Relaxed structures: Fd-3m Gd2Ti2O7(100) on R-3m KPrO2(10-14)

1 cell of Gd2Ti2O7(100) on 2 of KPrO2(10-14), with [01-1] along [1-210]; the film is strained by +4.7% and +1.8% in the plane and −2.0% along its normal. The learned potential PET-MAD placed the film on the substrate, for up to three pairs of terminations. DFT then relaxed up to 6 Å on each side of the interface, with the rest of the substrate held and the rest of the film rigid, and the same atoms of each slab alone.

The interface (16 Gd, 14 K, 84 O, 14 Pr and 16 Ti atoms), relaxed in r2SCAN+rVV10:
144
Lattice="7.2941 0 0 0 7.5 0 0 0 51.84" pbc="T T F"
K 0.005 4.317 6.647
K 3.652 4.317 6.647
Pr 3.644 0.465 6.825
Pr 7.291 0.465 6.825
O 1.821 6.493 6.759
O 5.468 6.493 6.759
O 1.822 2.133 7.013
O 5.469 2.133 7.013
O 0.001 0.746 9.175
O 3.648 0.746 9.175
Pr 1.82 2.377 9.382
Pr 5.467 2.377 9.382
K 1.826 6.088 9.438
K 5.473 6.088 9.438
O 0 3.954 9.625
O 3.647 3.954 9.625
O 1.823 2.56 11.877
O 5.471 2.56 11.877
K 0 0.406 12.066
K 3.647 0.406 12.066
Pr 0 4.156 12.066
Pr 3.647 4.156 12.066
O 1.823 5.753 12.255
O 5.471 5.753 12.255
O 0 4.333 14.491
O 3.647 4.333 14.491
K 1.823 2.18 14.68
K 5.471 2.18 14.68
Pr 1.823 5.93 14.68
Pr 5.471 5.93 14.68
O 0 0.026 14.869
O 3.647 0.026 14.869
O 1.823 6.107 17.104
O 5.471 6.107 17.104
Pr 0 0.203 17.293
Pr 3.647 0.203 17.293
K 0 3.953 17.293
K 3.647 3.953 17.293
O 1.823 1.8 17.482
O 5.471 1.8 17.482
O 0.004 0.413 19.73
O 3.645 0.411 19.736
Pr 1.821 2.006 19.898
Pr 5.471 1.983 19.925
K 1.813 5.792 19.975
K 5.483 5.79 20.003
O 3.649 3.637 20.129
O 0.005 3.621 20.157
O 1.842 2.212 22.265
O 5.454 2.212 22.334
Pr 3.641 3.728 22.537
Pr 7.291 3.702 22.58
O 5.496 5.383 22.821
K 0.103 0.141 22.909
K 3.531 0.17 22.851
O 1.795 5.428 23.019
O 0.599 3.773 24.89
O 3.414 4.154 24.873
Ti 1.814 5.163 24.994
Gd 5.335 5.662 25.024
O 0.309 6.602 25.432
O 3.312 6.823 25.47
O 5.565 3.953 26.216
O 5.495 7.076 26.799
O 1.87 4.9 26.853
Gd 0.088 3.413 27.131
Gd 3.704 3.468 27.143
Ti 0.015 7.008 27.226
Ti 3.637 7.093 27.26
O 1.84 7.255 28.015
O 6.989 1.226 28.118
O 3.999 1.264 28.122
O 3.997 5.527 28.306
O 7.021 5.5 28.315
O 1.891 3.181 28.516
O 5.513 3.303 28.95
Gd 1.863 5.21 29.363
Ti 5.544 1.575 29.48
Gd 1.899 1.441 29.675
Ti 5.509 5.225 29.711
O 5.517 6.986 30.339
O 4.034 1.705 30.807
O 7.018 1.723 30.791
O 4.024 4.749 30.795
O 6.995 4.761 30.809
O 1.871 6.984 30.778
O 1.873 3.237 31.283
Ti 0.049 3.234 32.04
Ti 3.697 3.235 32.041
Gd 0.046 6.986 32.041
Gd 3.694 6.984 32.042
O 5.52 3.236 32.796
O 0.385 1.704 33.275
O 3.371 1.724 33.291
O 0.378 4.747 33.288
O 3.353 4.761 33.275
O 5.517 6.984 33.304
O 1.87 6.986 33.743
Ti 1.87 1.36 34.523
Gd 5.518 1.359 34.524
Ti 1.872 5.109 34.522
Gd 5.521 5.109 34.521
O 1.87 3.236 35.302
O 5.518 3.234 35.741
O 0.377 0.999 35.758
O 3.348 1.011 35.772
O 0.387 5.455 35.77
O 3.371 5.473 35.754
O 5.52 6.987 36.246
Gd 0.046 3.234 37.005
Gd 3.693 3.236 37.004
Ti 0.05 6.985 37.004
Ti 3.696 6.984 37.002
O 1.873 6.986 37.759
O 7 1.011 38.238
O 4.032 5.454 38.238
O 4.025 0.997 38.251
O 1.87 3.234 38.267
O 7.018 5.474 38.254
O 5.517 3.236 38.706
Ti 5.524 1.44 39.373
Gd 1.856 1.389 39.528
Gd 1.857 5.148 39.46
Ti 5.52 5.312 39.527
O 5.512 7.038 40.103
O 1.822 6.968 40.563
O 3.926 1.584 40.745
O 7.115 1.607 40.763
O 1.905 3.326 40.871
O 4.033 4.999 40.912
O 7.013 5.005 40.903
Ti 3.764 3.241 41.717
Ti 0.068 3.304 41.763
Gd 3.667 7.107 41.86
Gd 7.254 7.154 41.91
O 5.559 3.075 42.325
O 5.408 0.05 43.041
O 1.819 0.355 42.981
O 3.247 2.978 43.345
O 0.734 3.291 43.338
Ti 1.743 1.706 44.271
Gd 5.243 1.791 44.293
O 0.076 1.43 44.947
O 3.244 1.351 45.214

The strained slab of Fd-3m Gd2Ti2O7(100) alone (16 Gd, 56 O and 16 Ti atoms), relaxed in r2SCAN+rVV10:
88
Lattice="7.2941 0 0 0 7.5 0 0 0 34.56" pbc="T T F"
O 0.521 5.17 6.495
O 3.643 5.226 6.774
Gd 5.791 5.646 7.426
Ti 1.997 5.488 7.471
O 0.509 6.694 8.463
O 3.009 7.079 8.451
O 5.635 3.899 8.691
O 1.926 4.101 8.745
O 5.485 6.904 9.435
Gd 3.785 3.441 9.83
Gd 0.078 3.395 9.887
Ti 3.679 7.092 10.02
Ti 7.281 7.012 10.076
O 4.019 1.289 10.901
O 7.009 1.276 10.893
O 1.841 7.089 10.906
O 3.956 5.406 11.025
O 7.078 5.376 11.058
O 1.93 3.272 11.198
O 5.524 3.326 11.694
Gd 1.899 1.438 12.325
Ti 5.527 1.601 12.271
Gd 1.898 5.166 12.295
Ti 5.51 5.238 12.416
O 5.521 7.032 13.098
O 1.875 7.03 13.537
O 4.038 1.751 13.566
O 7.022 1.769 13.55
O 4.027 4.795 13.554
O 6.999 4.807 13.568
O 1.877 3.283 14.042
Ti 0.052 3.28 14.799
Ti 3.701 3.281 14.801
Gd 0.05 7.032 14.8
Gd 3.697 7.03 14.801
O 5.524 3.281 15.556
O 0.389 1.749 16.034
O 0.382 4.792 16.047
O 3.357 4.806 16.035
O 3.374 1.77 16.05
O 5.521 7.03 16.063
O 1.874 7.031 16.502
Ti 1.874 1.406 17.282
Gd 5.522 1.405 17.284
Ti 1.876 5.154 17.281
Gd 5.525 5.155 17.28
O 1.874 3.282 18.061
O 0.38 1.045 18.517
O 3.352 1.057 18.531
O 5.522 3.28 18.5
O 0.391 5.501 18.529
O 3.375 5.519 18.513
O 5.524 7.032 19.006
Gd 0.05 3.28 19.764
Gd 3.697 3.282 19.763
Ti 0.054 7.031 19.764
Ti 3.7 7.03 19.762
O 1.877 7.031 20.519
O 4.029 1.042 21.01
O 7.004 1.056 20.998
O 1.874 3.28 21.026
O 4.036 5.499 20.997
O 7.022 5.52 21.013
O 5.521 3.281 21.465
Ti 5.528 1.486 22.132
Gd 1.86 5.194 22.219
Gd 1.86 1.435 22.287
Ti 5.524 5.358 22.287
O 5.516 7.084 22.863
O 1.826 7.013 23.323
O 3.93 1.63 23.505
O 7.119 1.652 23.523
O 1.909 3.372 23.631
O 4.037 5.044 23.672
O 7.017 5.05 23.663
Ti 0.072 3.349 24.522
Ti 3.768 3.287 24.476
Gd 3.671 7.153 24.62
Gd 7.258 7.2 24.67
O 5.563 3.121 25.084
O 1.823 0.401 25.74
O 5.412 0.096 25.8
O 3.251 3.023 26.104
O 0.738 3.337 26.098
Ti 1.747 1.751 27.03
Gd 5.247 1.836 27.052
O 0.079 1.476 27.707
O 3.248 1.397 27.973

The interface (16 Gd, 14 K, 84 O, 14 Pr and 16 Ti atoms), relaxed in r2SCAN+rVV10:
144
Lattice="7.2941 0 0 0 7.5 0 0 0 51.84" pbc="T T F"
K 0.005 4.317 6.599
K 3.652 4.317 6.599
O 1.821 6.493 6.711
O 5.468 6.493 6.711
Pr 3.644 0.465 6.777
Pr 7.291 0.465 6.777
O 1.822 2.133 6.965
O 5.469 2.133 6.965
O 0.001 0.746 9.127
O 3.648 0.746 9.127
Pr 1.82 2.377 9.335
Pr 5.467 2.377 9.335
K 1.826 6.088 9.39
K 5.473 6.088 9.39
O 0 3.954 9.577
O 3.647 3.954 9.577
O 1.823 2.56 11.829
O 5.471 2.56 11.829
K 0 0.406 12.019
K 3.647 0.406 12.019
Pr 0 4.156 12.019
Pr 3.647 4.156 12.019
O 1.823 5.753 12.208
O 5.471 5.753 12.208
O 0 4.333 14.443
O 3.647 4.333 14.443
K 1.823 2.18 14.632
K 5.471 2.18 14.632
Pr 1.823 5.93 14.632
Pr 5.471 5.93 14.632
O 0 0.026 14.821
O 3.647 0.026 14.821
O 1.823 6.107 17.057
O 5.471 6.107 17.057
Pr 0 0.203 17.246
Pr 3.647 0.203 17.246
K 0 3.953 17.246
K 3.647 3.953 17.246
O 1.823 1.8 17.435
O 5.471 1.8 17.435
O 7.287 0.388 19.634
O 3.653 0.385 19.692
Pr 1.821 1.954 19.868
Pr 5.472 1.981 19.86
K 1.902 5.746 19.949
K 5.418 5.756 19.92
O 0.01 3.698 20.016
O 3.639 3.508 20.246
O 1.68 2.169 22.233
O 5.597 2.226 22.18
Pr 0.039 3.889 22.304
K 3.675 7.373 22.482
Pr 3.63 3.396 22.712
O 2.165 5.191 22.705
O 5.032 5.23 22.924
K 7.203 0.654 23.25
O 7.197 5.744 23.742
Ti 5.591 5.42 24.7
Gd 1.748 5.679 24.876
O 5.199 3.716 25.283
O 4.176 6.542 25.372
O 1.93 3.65 25.605
O 6.833 1.108 25.774
O 6.959 5.622 26.133
O 1.916 7.303 26.462
Gd 7.245 3.126 26.645
Ti 7.272 7.363 27.017
Gd 3.592 3.478 27.105
Ti 3.683 7.179 27.109
O 5.504 7.29 27.91
O 3.444 1.387 28.023
O 3.446 5.617 28.056
O 0.419 1.364 28.229
O 5.612 3.496 28.167
O 0.515 5.97 28.427
O 1.941 3.493 28.762
Gd 5.743 5.394 29.391
Gd 5.628 1.681 29.497
Ti 1.923 1.755 29.454
Ti 1.887 5.482 29.525
O 1.99 7.263 30.243
O 0.507 1.983 30.711
O 3.49 2.001 30.695
O 0.496 5.027 30.699
O 3.468 5.038 30.713
O 5.638 7.262 30.682
O 5.64 3.514 31.187
Ti 0.17 3.513 31.946
Ti 3.815 3.512 31.944
Gd 0.166 7.262 31.946
Gd 3.813 7.264 31.945
O 1.993 3.513 32.701
O 4.152 1.981 33.179
O 7.137 2.002 33.195
O 4.145 5.024 33.192
O 7.12 5.038 33.179
O 1.99 7.261 33.208
O 5.637 7.263 33.647
Gd 1.991 1.636 34.428
Ti 5.636 1.638 34.427
Gd 1.994 5.387 34.425
Ti 5.638 5.386 34.426
O 5.637 3.514 35.206
O 1.991 3.512 35.645
O 4.143 1.277 35.662
O 7.115 1.288 35.676
O 4.154 5.733 35.674
O 7.137 5.751 35.658
O 1.993 7.264 36.15
Gd 0.166 3.514 36.908
Gd 3.813 3.512 36.909
Ti 0.168 7.262 36.907
Ti 3.817 7.263 36.908
O 5.64 7.263 37.664
O 3.473 1.288 38.142
O 0.505 5.731 38.142
O 0.498 1.274 38.155
O 5.637 3.511 38.171
O 3.49 5.752 38.158
O 1.99 3.513 38.61
Ti 2.128 1.755 39.339
Gd 5.628 5.472 39.304
Ti 2.018 5.541 39.394
Gd 5.603 1.647 39.455
O 2 7.26 40.016
O 3.542 2.231 40.392
O 3.625 5.181 40.621
O 5.73 7.235 40.637
O 0.564 1.869 40.798
O 5.848 3.559 40.938
O 0.676 5.132 40.912
Ti 4.069 3.722 41.739
Ti 0.382 3.395 41.79
Gd 0.465 7.248 41.762
Gd 4.157 6.841 42.24
O 2.175 3.471 42.396
O 4.375 1.893 42.69
O 4.505 4.837 43.046
O 2.204 0.095 43.081
O 6.101 7.492 43.408
O 7.242 2.681 43.511
Ti 5.654 1.657 43.957
Gd 2.542 1.983 43.95
O 4.387 1.765 45.209

The strained slab of Fd-3m Gd2Ti2O7(100) alone (16 Gd, 56 O and 16 Ti atoms), relaxed in r2SCAN+rVV10:
88
Lattice="7.2941 0 0 0 7.5 0 0 0 35.84" pbc="T T F"
O 6.899 5.596 7.082
Gd 1.494 5.831 8.303
Ti 5.668 5.457 8.357
O 4.087 6.456 8.845
O 5.253 3.775 8.884
O 1.835 3.926 9.192
O 6.859 1.103 9.258
O 6.956 5.694 9.613
O 1.868 7.269 9.944
Gd 7.19 3.147 10.067
Gd 3.564 3.565 10.547
Ti 7.27 0.006 10.593
Ti 3.655 7.192 10.555
O 5.48 7.354 11.382
O 3.366 1.429 11.45
O 3.457 5.678 11.569
O 0.404 1.466 11.717
O 5.597 3.546 11.667
O 0.497 6.012 11.922
O 2.002 3.556 12.317
Ti 1.997 1.832 12.949
Gd 5.722 5.441 12.887
Gd 5.671 1.768 13.016
Ti 1.893 5.547 13.01
O 2.014 7.317 13.736
O 0.531 2.036 14.204
O 3.514 2.054 14.188
O 0.52 5.08 14.192
O 3.492 5.092 14.206
O 5.662 7.315 14.175
O 5.663 3.567 14.68
Ti 0.194 3.566 15.438
Ti 3.839 3.565 15.437
Gd 0.19 7.315 15.439
Gd 3.837 7.317 15.438
O 2.017 3.566 16.194
O 4.176 2.034 16.672
O 7.161 2.055 16.688
O 4.168 5.077 16.685
O 7.144 5.091 16.672
O 2.014 7.315 16.701
O 5.661 7.316 17.14
Gd 2.014 1.69 17.921
Ti 5.66 1.691 17.92
Gd 2.018 5.44 17.918
Ti 5.662 5.439 17.919
O 5.661 3.567 18.699
O 2.015 3.565 19.138
O 4.167 1.33 19.154
O 7.139 1.342 19.169
O 4.178 5.786 19.167
O 7.161 5.804 19.151
O 2.017 7.317 19.643
Gd 0.19 3.567 20.401
Gd 3.837 3.565 20.402
Ti 0.192 7.315 20.4
Ti 3.841 7.316 20.401
O 5.664 7.316 21.156
O 0.521 1.327 21.648
O 3.497 1.341 21.635
O 0.528 5.784 21.635
O 5.661 3.565 21.664
O 3.514 5.805 21.651
O 2.014 3.566 22.103
Ti 2.152 1.809 22.832
Gd 5.651 5.526 22.797
Gd 5.626 1.7 22.948
Ti 2.042 5.595 22.887
O 2.024 7.313 23.509
O 3.565 2.285 23.884
O 3.648 5.234 24.114
O 5.754 7.288 24.13
O 0.588 1.922 24.291
O 5.872 3.613 24.431
O 0.7 5.185 24.405
Ti 4.093 3.775 25.231
Ti 0.406 3.448 25.283
Gd 0.489 7.301 25.255
Gd 4.181 6.894 25.733
O 2.199 3.524 25.889
O 4.399 1.946 26.183
O 4.529 4.89 26.539
O 2.228 0.148 26.574
O 6.124 0.045 26.901
O 7.266 2.734 27.004
Ti 5.678 1.711 27.45
Gd 2.566 2.036 27.443
O 4.411 1.818 28.701
